Relaxed crystal structures

Ba2SmMoO6 (Fm-3m), relaxed in PBE:
{"group": "Fm-3m", "cell": {"a": 8.547}, "sites": [["Ba", "8c", 0.25, 0.25, 0.25], ["Sm", "4a", 0, 0, 0], ["Mo", "4b", 0.5, 0.5, 0.5], ["O", "24e", 0.2692, 0, 0]]}

Ba2SmIrO6 (Fm-3m), relaxed in PBE:
{"group": "Fm-3m", "cell": {"a": 8.514}, "sites": [["Ba", "8c", 0.25, 0.25, 0.25], ["Sm", "4a", 0, 0, 0], ["Ir", "4b", 0.5, 0.5, 0.5], ["O", "24e", 0.2678, 0, 0]]}

SmPd2O4 (I41/a), relaxed in PBE:
{"group": "I4_1/a", "origin": 2, "cell": {"a": 5.88, "c": 10.175}, "sites": [["Sm", "4b", 0, 0.25, 0.625], ["Pd", "8c", 0, 0, 0], ["O", "16f", 0.3031, 0.0961, 0.0738]]}

SmNiO3 (Pnma), relaxed in PBE:
{"group": "Pbnm", "cell": {"a": 5.31, "b": 5.549, "c": 7.577}, "sites": [["Sm", "4c", 0.9844, 0.0641, 0.25], ["Ni", "4b", 0.5, 0, 0], ["O", "4c", 0.0868, 0.4798, 0.25], ["O", "8d", 0.7028, 0.2964, 0.0452]]}

SmPt2O4 (I41/a), relaxed in PBE:
{"group": "I4_1/a", "origin": 2, "cell": {"a": 5.906, "c": 10.248}, "sites": [["Sm", "4b", 0, 0.25, 0.625], ["Pt", "8c", 0, 0, 0], ["O", "16f", 0.304, 0.0925, 0.075]]}

SmCu2O4 (C2/c), relaxed in PBE:
{"group": "I2/a", "cell": {"a": 5.817, "b": 9.716, "c": 5.772, "beta": 90.96}, "sites": [["Sm", "4e", 0.25, 0.6252, 0], ["Cu", "4a", 0, 0, 0], ["Cu", "4d", 0.25, 0.25, 0.25], ["O", "8f", 0.0989, 0.073, 0.2857], ["O", "8f", 0.9657, 0.1751, 0.8577]]}

Ag2SmO4 (I41/a), relaxed in PBE:
{"group": "I4_1/a", "origin": 2, "cell": {"a": 6.053, "c": 10.251}, "sites": [["Sm", "4b", 0, 0.25, 0.625], ["Ag", "8c", 0, 0, 0], ["O", "16f", 0.309, 0.0955, 0.0698]]}

LiSm2IrO6 (P21/c), relaxed in PBE:
{"group": "P2_1/n", "cell": {"a": 5.388, "b": 5.817, "c": 7.678, "beta": 89.31}, "sites": [["Sm", "4e", 0.9793, 0.0782, 0.2479], ["Ir", "2b", 0.5, 0, 0], ["Li", "2c", 0, 0.5, 0], ["O", "4e", 0.1065, 0.4666, 0.2538], ["O", "4e", 0.6744, 0.2907, 0.0556], ["O", "4e", 0.6962, 0.315, 0.4486]]}

Ba2SmReO6 (Fm-3m), relaxed in PBE:
{"group": "Fm-3m", "cell": {"a": 8.533}, "sites": [["Ba", "8c", 0.25, 0.25, 0.25], ["Sm", "4a", 0, 0, 0], ["Re", "4b", 0.5, 0.5, 0.5], ["O", "24e", 0.2691, 0, 0]]}

PtO2 (P-3m1), no spin, relaxed in PBE:
{"group": "P-3m1", "cell": {"a": 3.151, "c": 5.14}, "sites": [["Pt", "1a", 0, 0, 0], ["O", "2d", "1/3", "2/3", 0.1832]]}
